Relaxed structures: TiAl(101) on LaScO3(010) (orthorhombic perovskite structure)

The metal film is strained to fit the substrate, and the learned potential PET-MAD placed it. DFT then relaxed the substrate's upper half and the film's two nearest planes, with the rest of the film rigid.

The substrate's slab alone (24 La, 72 O and 24 Sc atoms), relaxed in r2SCAN+rVV10:
120
Lattice="5.6646 0 0 0 17.3272 0 0 0 36.1906" pbc="T T F"
Sc 2.74 2.979 5.5
Sc 2.74 8.755 5.5
Sc 2.74 14.53 5.5
O 1.393 1.767 5.837
O 1.393 7.543 5.837
O 1.393 13.319 5.837
O 1.782 4.508 5.894
O 1.782 10.283 5.894
O 1.782 16.059 5.894
O 3.546 2.675 7.278
O 3.546 8.45 7.278
O 3.546 14.226 7.278
La 2.696 0.259 7.429
La 0.179 3.242 7.424
La 2.696 6.034 7.429
La 0.179 9.017 7.424
La 2.696 11.81 7.429
La 0.179 14.793 7.424
O 4.959 5.476 7.501
O 4.959 11.252 7.501
O 4.959 17.028 7.501
O 1.191 1.709 8.992
O 1.659 4.567 9.017
O 1.191 7.485 8.992
O 1.659 10.343 9.017
O 1.191 13.261 8.992
O 1.659 16.119 9.017
Sc 5.61 0.015 9.402
Sc 5.61 5.791 9.402
Sc 5.61 11.566 9.402
Sc 2.867 2.889 9.463
Sc 2.867 8.665 9.463
Sc 2.867 14.441 9.463
O 3.99 1.208 9.883
O 4.49 4.072 9.923
O 3.99 6.984 9.883
O 4.49 9.847 9.923
O 3.99 12.759 9.883
O 4.49 15.623 9.923
O 2.289 3.058 11.447
O 2.289 8.834 11.447
O 2.289 14.61 11.447
O 0.55 0.185 11.461
La 5.61 2.636 11.471
La 2.88 5.53 11.47
O 0.55 5.961 11.461
La 5.61 8.411 11.471
La 2.88 11.305 11.47
O 0.55 11.737 11.461
La 5.61 14.187 11.471
La 2.88 17.081 11.47
O 3.99 1.18 13.063
O 4.507 4.068 13.063
O 3.99 6.956 13.063
O 4.507 9.844 13.063
O 3.99 12.732 13.063
O 4.507 15.619 13.063
Sc 0 0 13.481
Sc 2.832 2.888 13.481
Sc 0 5.776 13.481
Sc 2.832 8.664 13.481
Sc 0 11.552 13.481
Sc 2.832 14.439 13.481
O 1.153 1.713 13.89
O 1.678 4.601 13.873
O 1.153 7.489 13.89
O 1.678 10.376 13.873
O 1.153 13.264 13.89
O 1.678 16.152 13.873
La 2.777 0.25 15.483
O 3.38 2.701 15.498
La 0.045 3.132 15.486
O 5.122 5.603 15.512
La 2.777 6.025 15.483
O 3.38 8.477 15.498
La 0.045 8.907 15.486
O 5.122 11.379 15.512
La 2.777 11.801 15.483
O 3.38 14.253 15.498
La 0.045 14.683 15.486
O 5.122 17.155 15.512
O 1.657 4.589 17.029
O 1.657 10.365 17.029
O 1.657 16.141 17.029
O 1.157 1.677 17.072
O 1.157 7.453 17.072
O 1.157 13.229 17.072
Sc 0.034 5.773 17.495
Sc 0.034 11.548 17.495
Sc 0.034 17.324 17.495
Sc 2.776 2.871 17.555
Sc 2.776 8.647 17.555
Sc 2.776 14.423 17.555
O 4.49 4.096 17.941
O 4.49 9.871 17.941
O 4.49 15.647 17.941
O 4.023 1.177 17.966
O 4.023 6.953 17.966
O 4.023 12.729 17.966
La 5.526 2.628 19.528
O 2.125 3.187 19.455
La 3.012 5.421 19.533
La 5.526 8.404 19.528
O 2.125 8.962 19.455
La 3.012 11.197 19.533
La 5.526 14.18 19.528
O 2.125 14.738 19.455
La 3.012 16.972 19.533
O 0.714 0.211 19.678
O 0.714 5.987 19.678
O 0.714 11.763 19.678
O 4.227 1.119 21.12
O 4.613 4.155 21.062
O 4.227 6.895 21.12
O 4.613 9.931 21.062
O 4.227 12.671 21.12
O 4.613 15.706 21.062
Sc 5.573 5.682 21.456
Sc 5.573 11.458 21.456
Sc 5.573 17.234 21.456

The strained film alone (28 Al and 28 Ti atoms), relaxed in r2SCAN+rVV10:
56
Lattice="5.6646 0 0 0 17.3272 0 0 0 36.1906" pbc="T T F"
Al 1.208 0.486 23.489
Al 5.254 2.961 23.489
Al 3.635 5.436 23.489
Al 2.017 7.912 23.489
Al 0.398 10.387 23.489
Al 4.444 12.862 23.489
Al 2.826 15.338 23.489
Ti 4.019 0.488 23.659
Ti 2.4 2.963 23.659
Ti 0.782 5.439 23.659
Ti 4.828 7.914 23.659
Ti 3.209 10.389 23.659
Ti 1.591 12.865 23.659
Ti 5.637 15.34 23.659
Al 2.529 1.264 25.851
Ti 5.367 1.262 25.86
Al 0.91 3.739 25.851
Ti 3.749 3.738 25.86
Ti 2.13 6.213 25.86
Al 4.956 6.214 25.851
Ti 0.512 8.688 25.86
Al 3.338 8.69 25.851
Al 1.719 11.165 25.851
Ti 4.558 11.164 25.86
Al 0.101 13.64 25.851
Ti 2.939 13.639 25.86
Ti 1.321 16.114 25.86
Al 4.147 16.115 25.851
Ti 1.08 2.071 28.142
Al 3.912 2.071 28.142
Al 2.294 4.546 28.142
Ti 5.126 4.546 28.142
Al 0.675 7.022 28.142
Ti 3.508 7.022 28.142
Ti 1.889 9.497 28.142
Al 4.722 9.497 28.142
Ti 0.271 11.972 28.142
Al 3.103 11.972 28.142
Al 1.485 14.448 28.142
Ti 4.317 14.448 28.142
Ti 2.699 16.923 28.142
Al 5.531 16.923 28.142
Al 1.176 0.397 30.449
Ti 4.008 0.397 30.449
Ti 2.39 2.872 30.449
Al 5.222 2.872 30.449
Ti 0.771 5.347 30.449
Al 3.603 5.347 30.449
Al 1.985 7.823 30.449
Ti 4.817 7.823 30.449
Al 0.366 10.298 30.449
Ti 3.199 10.298 30.449
Ti 1.58 12.773 30.449
Al 4.413 12.773 30.449
Al 2.794 15.249 30.449
Ti 5.626 15.249 30.449
